Relaxed surfaces of CaNd3Te4 (R-3m)

Miller indices refer to the conventional cell with roughly a = 4.4 Å, c = 45.5 Å. A slab's termination, or an adsorbate's site, needn't be the most stable one. Unless it was free, the lattice is the bulk crystal's, which may come from another functional.

A (10-14) slab (3 Ca, 9 Nd and 12 Te atoms), relaxed in r2SCAN:
24
Lattice="4.4403 0 0 0 16.0512 0 0 0 26.472" pbc="T T F"
Te 0 5.913 7.943
Nd 2.22 8.103 8.682
Te 0 10.361 8.798
Ca 2.22 12.43 9.602
Nd 2.22 4.604 9.798
Te 0 14.628 10.069
Nd 2.22 0.599 11.118
Te 0 2.892 11.402
Te 2.22 7.125 11.59
Nd 0 9.375 12.008
Te 2.22 11.571 12.503
Nd 0 5.569 13.236
Ca 0 13.595 13.236
Te 2.22 15.619 13.969
Nd 0 1.762 14.464
Te 2.22 4.013 14.882
Te 0 8.246 15.07
Nd 2.22 10.539 15.354
Te 0 12.561 16.403
Nd 2.22 6.534 16.674
Ca 2.22 14.759 16.87
Te 0 0.776 17.674
Nd 2.22 3.035 17.79
Te 0 5.225 18.529

A (10-14) slab (3 Ca, 9 Nd and 12 Te atoms), relaxed in r2SCAN with the first 11 atoms held:
24
Lattice="4.4403 0 0 0 16.0512 0 0 0 25.8223" pbc="T T F"
Te 0 15.134 10.774
Ca 2.22 1.228 11.404
Nd 2.22 9.254 11.404
Te 0 3.373 12.034
Nd 2.22 5.593 12.638
Te 0 7.832 13.236
Te 2.22 11.904 13.216
Nd 0 14.144 13.814
Te 2.22 0.312 14.418
Ca 0 2.457 15.048
Nd 0 10.482 15.048
Ca 0 16.027 7.9
Nd 0 8.087 8.07
Te 2.22 2.172 8.233
Nd 0 4.294 9.113
Te 2.22 6.561 9.625
Te 0 10.733 9.555
Nd 2.22 12.924 10.196
Te 2.22 4.643 15.735
Nd 0 6.863 16.13
Te 2.22 9.007 16.811
Te 0 13.149 16.827
Nd 2.22 15.42 17.35
Te 0 1.359 18.02

A (10-17) slab (8 Ca, 24 Nd and 32 Te atoms), relaxed in r2SCAN:
64
Lattice="4.4403 0 0 0 35.3193 0 0 0 28.7684" pbc="T T F"
Nd 0 20.08 8.191
Te 0 23.059 8.741
Te 0 27.527 8.921
Te 2.22 5.08 9.202
Nd 2.22 25.304 9.178
Te 2.22 9.554 9.266
Te 2.22 13.992 9.426
Ca 2.22 29.661 9.438
Te 0 31.933 9.393
Nd 0 7.295 9.532
Ca 0 11.726 9.618
Te 2.22 18.498 9.708
Te 0 1.023 9.954
Nd 0 16.222 9.982
Nd 2.22 34.154 10.049
Nd 2.22 21.662 10.766
Nd 0 3.974 11.182
Te 2.22 24.662 12.15
Nd 0 27.007 12.218
Te 2.22 29.284 12.46
Te 0 6.917 12.581
Nd 2.22 9.255 12.597
Ca 0 31.473 12.592
Te 0 11.529 12.66
Ca 2.22 13.736 12.657
Nd 2.22 18.26 12.948
Te 0 20.566 12.938
Te 0 15.938 12.999
Te 2.22 33.679 13.053
Nd 0 0.702 13.175
Te 2.22 3 13.351
Nd 0 23.518 14.107
Nd 2.22 5.94 14.661
Te 0 26.458 15.417
Nd 2.22 28.756 15.594
Te 0 31.098 15.715
Te 2.22 8.892 15.831
Nd 0 11.198 15.82
Te 2.22 13.52 15.769
Ca 0 15.722 16.111
Te 2.22 17.929 16.109
Nd 0 20.203 16.171
Te 2.22 22.541 16.188
Ca 2.22 33.304 16.177
Te 0 0.173 16.308
Nd 2.22 2.451 16.551
Te 0 4.796 16.618
Nd 2.22 25.483 17.587
Nd 0 7.796 18.002
Nd 0 30.623 18.719
Nd 2.22 13.236 18.786
Te 2.22 28.435 18.814
Te 0 10.96 19.06
Ca 2.22 17.731 19.15
Nd 2.22 22.163 19.237
Te 0 15.466 19.342
Ca 0 35.116 19.331
Te 2.22 32.844 19.375
Te 0 19.904 19.503
Nd 0 4.154 19.59
Te 0 24.378 19.566
Te 2.22 1.931 19.848
Te 2.22 6.398 20.028
Nd 2.22 9.378 20.577

A (1 0 -1 10) slab (4 Ca, 12 Nd and 16 Te atoms), relaxed in r2SCAN:
32
Lattice="4.4403 0 0 0 19.8912 0 0 0 25.7713" pbc="T T F"
Te 0 4.433 7.851
Te 0 19.772 8.042
Nd 2.22 2.218 8.309
Te 0 15.214 8.402
Ca 2.22 17.483 8.474
Nd 0 7.493 8.788
Te 0 10.665 9.052
Nd 2.22 13.042 9.092
Te 2.22 6.821 10.858
Nd 0 4.534 11.089
Nd 2.22 9.975 11.343
Ca 0 19.886 11.265
Te 2.22 2.235 11.357
Te 2.22 17.687 11.5
Nd 0 15.379 11.686
Te 2.22 13.085 12.173
Te 0 9.284 13.598
Nd 2.22 6.991 14.086
Te 0 4.682 14.272
Te 0 0.243 14.414
Nd 0 12.394 14.428
Ca 2.22 2.483 14.506
Nd 2.22 17.835 14.682
Te 0 15.548 14.913
Nd 0 9.327 16.679
Te 2.22 11.704 16.72
Nd 2.22 14.877 16.983
Ca 0 4.887 17.298
Te 2.22 7.155 17.37
Nd 0 0.26 17.462
Te 2.22 2.597 17.729
Te 2.22 17.936 17.921

A (10-11) slab (6 Ca, 18 Nd and 24 Te atoms), relaxed in r2SCAN:
48
Lattice="8.8807 0 0 -2.2202 15.2642 0 0 0 27.0156" pbc="T T F"
Ca 0.003 0.488 8.083
Te 2.219 9.575 8.328
Te 6.663 9.601 8.344
Te 2.259 2.203 8.765
Te 6.623 2.197 8.77
Nd 0.033 11.514 9.586
Nd 4.409 11.515 9.584
Nd -0.002 7.927 9.893
Nd 4.444 7.924 9.881
Nd 0 3.823 10.32
Nd 4.443 3.833 10.314
Te 2.22 13.662 10.285
Te 6.662 13.683 10.282
Te 2.224 5.964 11.134
Te 6.659 5.962 11.135
Ca 2.266 0.358 11.423
Ca 6.616 0.351 11.422
Te -0.002 9.979 12.227
Te 4.442 9.973 12.221
Te -0.002 2.102 12.826
Te 4.442 2.128 12.839
Nd 2.229 12.072 13.166
Nd 6.651 12.066 13.167
Nd 2.22 8.116 13.508
Nd 6.66 8.116 13.508
Nd 2.212 4.161 13.85
Nd 6.67 4.167 13.849
Te -0.002 14.105 14.176
Te 4.442 14.131 14.189
Te -0.002 6.26 14.794
Te 4.442 6.254 14.789
Ca 0.045 0.617 15.594
Ca 4.395 0.611 15.593
Te 2.217 10.269 15.882
Te 6.662 10.271 15.881
Te 2.22 2.571 16.731
Te 6.659 2.55 16.734
Nd -0.003 12.4 16.702
Nd 4.44 12.41 16.696
Nd -0.004 8.309 17.134
Nd 4.443 8.306 17.122
Nd 0.031 4.718 17.431
Nd 4.408 4.719 17.43
Te 6.698 14.036 18.246
Te 2.181 14.03 18.251
Te 6.658 6.632 18.672
Te 2.221 6.658 18.688
Ca 6.657 0.481 18.933
